Relaxed crystal structures

TmMnGe (Pnma), relaxed in r2SCAN:
{"group": "Pnma", "cell": {"a": 6.948, "b": 4.082, "c": 8.1}, "sites": [["Tm", "4c", 0.0306, 0.25, 0.1799], ["Mn", "4c", 0.1371, 0.25, 0.5592], ["Ge", "4c", 0.265, 0.25, 0.8763]]}

PrMn2Ge2 (I4/mmm), relaxed in r2SCAN:
{"group": "I4/mmm", "cell": {"a": 4.193, "c": 10.96}, "sites": [["Pr", "2a", 0, 0, 0], ["Mn", "4d", 0, 0.5, 0.25], ["Ge", "4e", 0, 0, 0.3812]]}

MnAlSn (P4/nmm), relaxed in r2SCAN:
{"group": "P4/nmm", "origin": 2, "cell": {"a": 4.178, "c": 6.296}, "sites": [["Mn", "2a", 0.75, 0.25, 0], ["Al", "2c", 0.25, 0.25, 0.2632], ["Sn", "2c", 0.25, 0.25, 0.7013]]}
